Relaxed surfaces of Rb3CsV4F12 (P63/mmc)

Miller indices refer to the conventional cell with roughly a = 6.0 Å, c = 20.6 Å. A slab's termination, or an adsorbate's site, needn't be the most stable one. Unless it was free, the lattice is the bulk crystal's, which may come from another functional.

A (10-14) slab with Cs4F12Rb6V2 beyond the crystal's formula (Cs10F84Rb24V26), relaxed in r2SCAN:
144
Lattice="6.0851 0 0 0 29.1202 0 0 0 34.5591" pbc="T T F"
Cs 6.068 7.283 8.416
F 1.467 8.855 10.002
F 4.583 8.854 10.002
F 4.133 18.585 10.9
V 3.043 1.474 11.095
F 3.038 3.609 11.142
F 6.071 6.799 11.315
Rb 3.022 10.833 11.261
V 6.067 8.897 11.386
Rb 0 3.955 11.488
F 6.065 11.013 11.485
F 3.059 28.681 11.554
Cs 3.029 6.931 11.802
Cs 2.895 20.986 11.756
F 5.876 20.91 11.862
F 2.997 13.739 11.956
F 0.043 16.835 12.043
V 5.745 18.743 12.017
Rb 6.083 28.539 12.037
Rb 6.05 13.897 12.154
Rb 2.928 16.663 12.538
F 1.665 1.797 12.675
F 4.427 1.805 12.67
Rb 6.042 24.184 12.713
F 1.363 9.092 12.995
F 4.686 9.093 12.994
V 3.043 3.249 13.166
F 1.235 19.178 13.382
V 6.066 10.556 13.496
F 1.648 4.732 13.622
F 4.434 4.736 13.619
F 4.595 19.321 13.606
F 1.402 26.253 13.634
F 4.655 26.266 13.657
F 1.487 11.937 13.816
F 4.562 11.947 13.806
V 3.017 13.297 13.929
V 6.044 20.737 13.916
F 1.598 14.803 14.324
F 4.415 14.829 14.295
F 1.361 22.236 14.282
F 4.696 22.262 14.336
Rb 3.041 28.598 14.408
Rb 6.081 7.063 14.708
F 0 28.655 14.804
F 3.038 7.075 15.004
V 6.084 26.565 15.047
V 3.043 5.019 15.136
F 3.047 2.949 15.222
Cs 0.004 2.796 15.409
F 6.074 9.968 15.484
Rb 3.034 10.051 15.511
Cs 6.067 17.275 15.526
F 3.017 17.197 15.608
F 0 24.56 15.569
Rb 3.042 24.801 15.571
V 3.021 15.118 15.795
V 0.004 22.547 15.885
F 3.032 13.076 16.016
Rb 3.032 20.203 16.008
F 0.03 20.474 15.967
Rb 6.07 13.086 16.272
F 1.412 26.954 16.55
F 1.654 5.283 16.638
F 4.439 5.285 16.631
F 4.694 26.953 16.57
V 0.013 28.441 16.867
V 3.046 6.775 17.068
F 1.402 0.814 17.246
F 4.715 0.815 17.265
F 1.523 8.134 17.275
F 4.566 8.134 17.273
F 1.644 15.454 17.303
F 4.415 15.454 17.286
F 1.524 22.694 17.275
F 4.566 22.694 17.276
V 0.001 9.494 17.482
V 3.032 16.947 17.682
F 1.394 10.985 17.913
F 4.693 10.984 17.918
F 1.633 18.435 17.998
F 4.436 18.435 17.98
Rb 3.062 3.182 18.277
F 0.015 3.191 18.533
Rb 0.014 25.184 18.541
F 3.016 24.915 18.584
V 3.042 22.841 18.666
V 0.025 1.15 18.755
F 0.029 28.191 18.941
Rb 0.012 6.219 19.039
Rb 0.004 20.586 18.98
F 3.045 20.828 18.982
Cs 3.064 28.111 19.021
F 3.059 6.303 19.066
Cs 3.043 13.474 19.144
F 0.002 13.319 19.328
V 0.003 11.248 19.414
F 0.006 9.192 19.545
V 3.045 18.823 19.502
F 3.043 16.733 19.746
Rb 3.05 9.207 19.842
Rb 0.003 16.789 20.141
F 1.448 1.465 20.225
F 4.434 23.127 20.216
F 4.716 1.44 20.255
F 1.684 23.154 20.268
V 0.029 2.971 20.62
V 3.087 24.653 20.635
F 1.56 4.332 20.732
F 4.57 4.323 20.743
F 1.397 11.533 20.93
F 4.696 11.533 20.93
F 1.642 19.135 20.915
F 4.474 19.12 20.893
F 4.536 26.068 20.944
V 3.065 5.713 21.053
F 1.812 26.212 21.17
V 0.004 13.018 21.384
F 1.683 7.176 21.556
F 4.444 7.176 21.558
Rb 3.088 21.203 21.837
F 1.384 14.464 21.882
F 4.707 14.468 21.87
Rb 0.119 28.726 22.01
Rb 3.081 2.372 22.396
Rb 3.035 16.849 22.513
V 3.387 26.647 22.533
F 3.001 28.554 22.51
F 0.049 2.531 22.594
F 3.256 24.48 22.689
Cs 0.016 9.336 22.75
Cs 0.151 24.403 22.795
F 0.02 16.708 22.994
F 3.065 5.254 23.064
Rb 3.048 12.312 23.063
V 3.063 7.371 23.167
F 3.059 9.468 23.24
Rb 0.023 5.434 23.289
F 6.082 12.659 23.408
V 6.071 14.794 23.453
F 5 26.806 23.65
F 1.578 7.41 24.55
F 4.547 7.411 24.55
Cs 3.062 8.98 26.138

A (10-14) slab with CsRb3 beyond the crystal's formula (Cs8F84Rb24V28), relaxed in r2SCAN:
144
Lattice="6.0851 0 0 0 29.1202 0 0 0 30.8188" pbc="T T F"
F 4.283 8.798 8.346
F 4.139 18.728 9.013
F 3.007 3.321 9.308
V 3.033 1.2 9.425
Rb 6.026 3.883 9.544
Rb 2.997 10.972 9.485
V 5.793 8.798 9.58
F 5.952 10.913 9.582
F 5.969 6.797 9.67
Cs 2.935 6.758 9.904
Cs 2.943 21.353 9.891
F 5.904 20.996 10.033
F 3.044 13.744 10.086
V 5.744 18.853 10.125
V 3.037 26.296 10.239
F 3.02 28.401 10.155
Rb 6.06 28.519 10.168
Rb 6.04 14.077 10.272
F 6.034 16.895 10.254
F 3.026 24.307 10.527
Rb 2.934 16.91 10.703
Rb 6.022 24.056 10.651
F 1.624 1.682 10.966
F 4.388 1.686 10.978
F 1.281 9.055 11.001
F 4.672 9.12 11.254
V 3.001 3.15 11.352
F 1.269 19.217 11.49
V 0.001 10.58 11.623
F 4.387 4.667 11.737
F 1.479 26.428 11.706
F 4.537 26.443 11.743
F 1.617 4.665 11.753
F 4.617 19.316 11.767
F 1.536 11.937 11.871
F 4.604 11.984 11.959
V 3.043 13.338 12.058
V 6.063 20.74 12.073
F 1.617 14.828 12.451
F 4.428 14.858 12.452
F 1.381 22.213 12.482
F 4.685 22.218 12.523
Rb 6.062 7.024 12.83
F 6.07 28.664 12.97
Rb 3.031 28.886 13.024
F 3.024 7.048 13.126
V 6.07 26.574 13.124
V 3.015 4.99 13.267
F 3.013 2.923 13.42
Rb 3.026 24.571 13.502
Cs 6.059 2.773 13.551
F 0.048 10.01 13.618
Cs 6.073 17.373 13.603
F 6.069 24.566 13.577
Rb 3.055 10.095 13.692
F 3.02 17.236 13.736
V 3.024 15.164 13.928
V 0.002 22.549 14.02
F 3.028 13.115 14.147
Rb 3.043 20.279 14.136
F 0.039 20.475 14.134
Rb 6.08 13.135 14.373
F 1.387 26.922 14.627
F 4.695 26.925 14.651
F 1.632 5.286 14.766
F 4.415 5.277 14.76
V 0.003 28.398 15.013
V 3.029 6.772 15.198
F 1.403 0.773 15.38
F 4.694 0.773 15.397
F 1.515 8.136 15.404
F 4.558 8.143 15.409
F 1.636 15.505 15.435
F 4.43 15.506 15.417
F 1.519 22.701 15.407
F 4.562 22.699 15.406
V 0.007 9.506 15.616
V 3.036 17.001 15.802
F 1.41 10.988 16.048
F 4.712 11.005 16.056
F 1.65 18.475 16.189
F 4.428 18.475 16.163
Rb 3.043 3.143 16.442
F 0.012 3.163 16.668
F 3.002 24.925 16.68
Rb 6.083 25.119 16.677
V 3.037 22.85 16.793
V 0.015 1.114 16.887
Rb 6.068 6.183 17.122
F 0.02 28.163 17.079
F 2.987 6.269 17.197
F 3.054 20.833 17.236
Cs 3.052 28.025 17.209
Cs 3.068 13.505 17.263
Rb 0.014 20.828 17.311
F 0.031 13.355 17.394
V 0.028 11.288 17.548
F 0.015 9.23 17.688
V 3.053 18.825 17.69
Rb 0.009 16.512 17.79
F 3.054 16.735 17.845
Rb 3.064 9.255 17.986
F 1.659 23.188 18.332
F 4.44 23.181 18.288
F 4.697 1.419 18.363
F 1.421 1.451 18.365
V 3.063 24.659 18.74
V 6.08 2.941 18.757
F 1.5 4.343 18.944
F 4.517 4.293 18.855
F 4.51 26.082 19.046
F 1.425 11.613 19.063
F 4.739 11.613 19.076
F 1.563 18.973 19.113
F 4.589 18.956 19.068
V 3.036 5.699 19.192
F 1.773 26.181 19.324
V 0.041 13.128 19.462
F 4.453 7.157 19.561
F 1.76 7.226 19.816
F 4.739 14.594 19.83
F 1.418 14.593 19.855
Rb 0.106 28.487 20.11
Rb 3.107 21.343 20.161
F 0.02 21.093 20.286
Rb 3.084 2.2 20.541
Rb 3.06 16.88 20.645
V 6.078 19.104 20.574
F 3.091 28.503 20.561
F 6.078 2.535 20.73
F 0.021 16.999 20.659
V 3.383 26.544 20.688
F 3.223 24.402 20.779
Cs 0.106 9.522 20.913
Cs 0.099 24.045 20.923
F 3.158 9.482 21.146
F 3.174 5.366 21.233
V 3.334 7.481 21.236
Rb 0.043 5.306 21.331
Rb 3.101 12.399 21.27
V 6.08 15.079 21.389
F 0.025 12.958 21.507
F 4.988 26.669 21.8
F 4.844 7.482 22.469

A (10-14) slab with F14V4 beyond the crystal's formula (Cs6F86Rb18V28), relaxed in r2SCAN:
138
Lattice="6.0851 0 0 0 29.1202 0 0 0 28.7569" pbc="T T F"
F 0.002 5.152 7.719
V 0.001 6.906 8.345
F 1.712 12.934 8.506
F 4.378 12.933 8.506
F 1.314 8.395 8.842
F 4.774 8.397 8.842
V 3.046 14.202 8.817
F 1.688 23.388 8.922
F 4.401 23.388 8.921
F 1.6 15.589 9.008
F 4.493 15.588 9.008
V 0.004 16.872 9.187
F 1.602 0.964 9.313
F 4.486 0.964 9.313
V 3.044 24.591 9.299
Rb 3.044 10.67 9.416
F 1.361 18.386 9.493
F 4.731 18.386 9.492
Rb 0.002 3.199 9.646
F 1.722 26.045 9.745
F 4.367 26.046 9.745
Cs 3.046 20.903 9.886
F 3.044 3.255 10.22
F 0.001 6.646 10.345
V 3.044 1.206 10.439
V 0.002 8.739 10.379
F 0.003 10.777 10.358
Rb 0.002 28.203 10.548
Rb 0.003 13.63 10.641
Cs 3.044 6.681 10.789
F 3.045 13.849 10.762
F 0.003 20.973 10.776
V 0.003 18.91 10.923
Rb 0.002 23.954 11.09
F 3.044 28.425 11.079
F 0.003 16.856 11.209
F 3.044 24.337 11.271
V 3.044 26.403 11.271
Rb 3.046 16.89 11.381
F 1.748 1.639 11.936
F 4.341 1.638 11.936
F 1.351 9.003 11.931
F 4.737 9.005 11.93
V 3.044 3.195 12.274
V 0.002 10.509 12.377
F 1.386 19.31 12.406
F 4.705 19.31 12.406
F 1.505 11.884 12.611
F 4.587 11.886 12.612
F 1.523 26.479 12.638
F 4.566 26.479 12.638
F 1.674 4.702 12.655
F 4.415 4.701 12.655
V 3.045 13.24 12.724
V 0.003 20.795 12.814
F 1.658 14.732 13.117
F 4.432 14.732 13.117
F 1.368 22.271 13.262
F 4.722 22.271 13.261
Rb 0.001 6.977 13.736
F 0.002 28.677 13.902
F 3.045 7.084 13.969
V 0.002 26.61 13.997
Rb 3.044 28.938 14.042
V 3.045 5.031 14.165
F 3.045 2.968 14.336
Cs 0.002 2.772 14.394
F 0.002 10.047 14.38
Rb 3.045 10.047 14.38
F 3.045 17.125 14.423
Cs 0.002 17.321 14.366
F 0.002 24.606 14.38
Rb 3.044 24.607 14.38
V 3.045 15.062 14.595
Rb 3.045 20.275 14.717
F 3.045 13.009 14.79
V 0.002 22.603 14.763
F 0.002 20.536 14.857
Rb 0.003 13.116 15.023
F 1.367 26.941 15.498
F 4.721 26.941 15.498
F 1.657 5.361 15.642
F 4.431 5.361 15.642
V 0.001 28.417 15.945
V 3.044 6.854 16.035
F 1.502 8.207 16.148
F 4.585 8.209 16.148
F 1.674 15.392 16.104
F 4.415 15.392 16.104
F 1.523 22.734 16.122
F 4.566 22.734 16.121
F 1.384 0.782 16.354
F 4.703 0.782 16.353
V 0.002 9.584 16.383
V 3.045 16.899 16.486
F 1.352 11.089 16.829
F 4.738 11.09 16.829
F 1.748 18.455 16.824
F 4.341 18.455 16.824
Rb 3.044 3.204 17.379
V 3.045 22.81 17.488
F 3.045 24.877 17.487
F 0.001 3.236 17.55
F 3.045 20.789 17.681
Rb 0.002 25.259 17.669
V 0.001 1.182 17.836
F 3.044 6.245 17.997
Cs 3.045 13.412 17.971
F 0.001 28.24 17.983
Rb 0.001 6.464 18.119
Rb 0.002 21.011 18.212
V 3.045 18.887 18.321
F 0.001 9.316 18.401
V 0.002 11.355 18.38
F 0.003 13.447 18.415
F 3.045 16.838 18.54
Cs 3.044 28.311 18.873
F 1.722 23.168 19.014
F 4.367 23.168 19.014
Rb 0.002 16.893 19.114
F 1.358 1.707 19.267
F 4.729 1.706 19.267
Rb 3.045 9.423 19.343
F 1.602 19.129 19.447
F 4.487 19.129 19.447
V 3.045 24.623 19.46
V 0.001 3.221 19.572
F 1.597 4.504 19.75
F 4.49 4.504 19.75
F 1.688 25.825 19.838
F 4.402 25.826 19.837
V 3.044 5.89 19.942
F 1.315 11.696 19.917
F 4.775 11.697 19.917
F 1.711 7.159 20.254
F 4.377 7.158 20.254
V 0.002 13.186 20.415
F 0.002 14.941 21.041
